Relaxed structures: Ibam Ba2ZnAs2(010) on Pm-3m Ca3SnO(100)

2 cells of Ba2ZnAs2(010) on 4 of Ca3SnO(100), with [101] along [001]; the film is strained by +3.9% and −1.2% in the plane and −0.4% along its normal. The learned potential PET-MAD placed the film on the substrate, for up to three pairs of terminations. DFT then relaxed up to 6 Å on each side of the interface, with the rest of the substrate held and the rest of the film rigid, and the same atoms of each slab alone.

The interface (32 As, 32 Ba, 60 Ca, 20 O, 20 Sn and 16 Zn atoms), relaxed in r2SCAN+rVV10:
180
Lattice="0 9.6175 0 -9.6175 0 0 0 0 64" pbc="T T F"
O -2.347 2.407 6.947
O -2.347 7.216 6.947
Ca -0.239 2.405 6.997
Ca -2.869 4.805 6.962
Ca -0.239 7.213 6.997
Ca -2.869 9.614 6.962
Sn -0.009 0.001 9.075
Sn -0.009 4.81 9.075
Ca -6.953 2.404 9.179
Ca -2.686 2.403 9.233
Ca -6.953 7.213 9.179
Ca -2.686 7.212 9.233
Sn -4.825 0 9.41
Sn -4.825 4.809 9.41
Ca -0.005 2.406 11.512
Ca -0.005 7.215 11.512
Ca -7.229 0.001 11.599
Ca -2.39 0.001 11.638
O -7.233 2.403 11.587
Ca -7.229 4.81 11.599
Ca -2.39 4.809 11.638
O -7.233 7.212 11.587
Ca -4.811 2.406 11.727
O -2.388 2.403 11.664
Ca -4.811 7.214 11.727
O -2.388 7.212 11.664
Sn -4.809 0 14.024
Sn 0 0 14.024
Ca -7.213 2.404 14.024
Ca -2.404 2.404 14.024
Sn -4.809 4.809 14.024
Sn 0 4.809 14.024
Ca -7.213 7.213 14.024
Ca -2.404 7.213 14.024
Ca -7.213 0 16.429
Ca -2.404 0 16.429
O -7.213 2.404 16.429
Ca -4.809 2.404 16.429
O -2.404 2.404 16.429
Ca 0 2.404 16.429
Ca -7.213 4.809 16.429
Ca -2.404 4.809 16.429
O -7.213 7.213 16.429
Ca -4.809 7.213 16.429
O -2.404 7.213 16.429
Ca 0 7.213 16.429
Sn -4.809 0 18.833
Sn 0 0 18.833
Ca -7.213 2.404 18.833
Ca -2.404 2.404 18.833
Sn -4.809 4.809 18.833
Sn 0 4.809 18.833
Ca -7.213 7.213 18.833
Ca -2.404 7.213 18.833
Ca -7.213 0 21.237
Ca -2.404 0 21.237
O -7.213 2.404 21.237
Ca -4.809 2.404 21.237
O -2.404 2.404 21.237
Ca 0 2.404 21.237
Ca -7.213 4.809 21.237
Ca -2.404 4.809 21.237
O -7.213 7.213 21.237
Ca -4.809 7.213 21.237
O -2.404 7.213 21.237
Ca 0 7.213 21.237
Sn -4.809 0 23.642
Sn 0 0 23.642
Ca -7.213 2.404 23.642
Ca -2.404 2.404 23.642
Sn -4.809 4.809 23.642
Sn 0 4.809 23.642
Ca -7.213 7.213 23.642
Ca -2.404 7.213 23.642
Ca -9.598 2.39 26.007
O -7.221 2.405 26.038
O -2.397 2.379 26.042
Ca -2.425 4.773 26.022
O -7.206 7.197 26.031
O -2.42 7.165 26.009
Ca -0.011 7.18 25.988
Ca -2.426 9.59 25.999
Ca -7.207 0.031 26.074
Ca -7.196 4.784 26.069
Ca -4.808 7.175 26.057
Ca -4.826 2.363 26.166
Sn -0.112 9.523 28.226
Ca -2.216 2.354 28.424
Sn -0.066 4.81 28.358
Ca -2.373 7.182 28.42
Ca -7.288 7.341 28.395
Sn -4.737 9.438 28.444
Sn -4.726 4.645 28.506
Ca -7.409 2.611 28.699
Ca -4.919 1.917 30.694
Ca -8.239 0.197 30.775
Ca -5.3 6.679 30.753
O -7.049 2.019 30.89
Ca -9.14 6.498 30.889
O -7.305 7.656 30.858
Ba -7.383 3.323 33.006
Ba -2.047 3.833 33.066
Ba -2.42 8.303 33.142
Ba -6.72 8.579 33.44
As -9.586 0.839 33.638
As -4.324 1.408 33.614
As -4.878 5.778 33.621
As -9.302 6.122 33.771
Zn -4.671 3.542 35.01
Zn -2.171 1.212 35.059
Zn -7.046 5.87 35.105
Zn -9.464 8.33 35.126
As -2.457 3.344 36.434
As -6.774 3.742 36.473
As -2.018 8.626 36.475
As -7.284 8.07 36.567
Ba -4.839 0.899 36.938
Ba -9.149 1.391 36.919
Ba -4.348 6.187 36.915
Ba -0.086 5.658 36.965
Ba -2.46 3.27 39.9
Ba -6.745 3.788 39.9
Ba -7.269 8.079 39.9
Ba -1.936 8.597 39.9
As -4.836 0.872 40.322
As -9.179 1.379 40.32
As -0.027 5.681 40.322
As -4.371 6.187 40.32
Zn -7.008 1.122 41.754
Zn -9.412 3.528 41.761
Zn -2.199 5.931 41.754
Zn -4.603 8.337 41.761
As -7.239 3.277 43.194
As -1.966 3.779 43.195
As -2.43 8.085 43.194
As -6.775 8.588 43.195
Ba -0.055 0.865 43.616
Ba -4.341 1.383 43.615
Ba -4.864 5.673 43.616
Ba -9.15 6.192 43.615
Ba -7.269 3.27 46.592
Ba -1.936 3.788 46.592
Ba -2.46 8.079 46.592
Ba -6.745 8.597 46.592
As -0.027 0.872 47.013
As -4.371 1.379 47.012
As -4.836 5.681 47.013
As -9.179 6.187 47.012
Zn -2.199 1.122 48.445
Zn -7.008 5.931 48.445
Zn -4.603 3.528 48.453
Zn -9.412 8.337 48.453
As -2.43 3.277 49.886
As -6.775 3.779 49.887
As -7.239 8.085 49.886
As -1.966 8.588 49.887
Ba -4.864 0.865 50.308
Ba -9.15 1.383 50.307
Ba -0.055 5.673 50.308
Ba -4.341 6.192 50.307
Ba -2.47 3.265 53.248
Ba -6.749 3.796 53.248
Ba -7.278 8.074 53.248
Ba -1.94 8.605 53.248
As -4.844 0.89 53.705
As -9.18 1.358 53.702
As -0.035 5.699 53.705
As -4.371 6.167 53.702
Zn -7.014 1.122 55.08
Zn -9.421 3.524 55.078
Zn -2.205 5.931 55.08
Zn -4.612 8.333 55.078
As -7.251 3.291 56.508
As -1.966 3.766 56.511
As -2.442 8.1 56.508
As -6.774 8.574 56.511
Ba -4.418 1.308 56.949
Ba -9.227 6.116 56.949
Ba -9.603 0.934 56.952
Ba -4.794 5.743 56.952

The strained slab of Ibam Ba2ZnAs2(010) alone (32 As, 32 Ba and 16 Zn atoms), relaxed in r2SCAN+rVV10:
80
Lattice="0 9.6175 0 -9.6175 0 0 0 0 38.4" pbc="T T F"
Ba -7.241 3.254 7.352
Ba -2.05 3.638 7.352
Ba -2.432 8.063 7.352
Ba -6.859 8.447 7.352
As -0.052 0.827 7.774
As -4.431 1.258 7.775
As -4.861 5.636 7.774
As -9.239 6.066 7.775
Zn -2.241 1.042 9.201
Zn -4.645 3.447 9.202
Zn -7.05 5.851 9.201
Zn -9.454 8.255 9.202
As -2.475 3.213 10.604
As -6.816 3.679 10.603
As -7.284 8.022 10.604
As -2.007 8.488 10.603
Ba -4.911 0.775 11.031
Ba -9.191 1.308 11.031
Ba -0.102 5.584 11.031
Ba -4.382 6.117 11.031
Ba -2.503 3.182 13.997
Ba -6.788 3.7 13.997
Ba -7.312 7.991 13.997
Ba -1.979 8.509 13.997
As -4.878 0.784 14.418
As -9.222 1.291 14.416
As -0.07 5.593 14.418
As -4.413 6.099 14.416
Zn -7.051 1.034 15.85
Zn -2.242 5.843 15.85
Zn -9.455 3.44 15.858
Zn -4.646 8.249 15.858
As -7.282 3.189 17.291
As -2.009 3.691 17.291
As -2.473 7.997 17.291
As -6.817 8.5 17.291
Ba -0.098 0.777 17.712
Ba -4.384 1.295 17.711
Ba -4.906 5.585 17.712
Ba -9.193 6.104 17.711
Ba -7.312 3.182 20.688
Ba -1.979 3.7 20.688
Ba -2.503 7.991 20.688
Ba -6.788 8.509 20.688
As -0.07 0.784 21.11
As -4.413 1.291 21.108
As -4.878 5.593 21.11
As -9.222 6.099 21.108
Zn -2.242 1.034 22.542
Zn -4.646 3.44 22.549
Zn -7.051 5.843 22.542
Zn -9.455 8.249 22.549
As -2.473 3.189 23.982
As -6.817 3.691 23.983
As -7.282 7.997 23.982
As -2.009 8.5 23.983
Ba -4.906 0.777 24.404
Ba -9.193 1.295 24.403
Ba -0.098 5.585 24.404
Ba -4.384 6.104 24.403
Ba -2.513 3.177 27.344
Ba -6.792 3.708 27.344
Ba -7.321 7.986 27.344
Ba -1.983 8.517 27.344
As -4.887 0.802 27.801
As -9.223 1.27 27.799
As -0.078 5.611 27.801
As -4.414 6.078 27.799
Zn -7.057 1.034 29.177
Zn -9.463 3.436 29.174
Zn -2.248 5.842 29.177
Zn -4.654 8.245 29.174
As -7.294 3.203 30.605
As -2.009 3.678 30.607
As -2.485 8.012 30.605
As -6.817 8.486 30.607
Ba -0.028 0.847 31.048
Ba -4.461 1.22 31.046
Ba -4.837 5.655 31.048
Ba -9.27 6.028 31.046
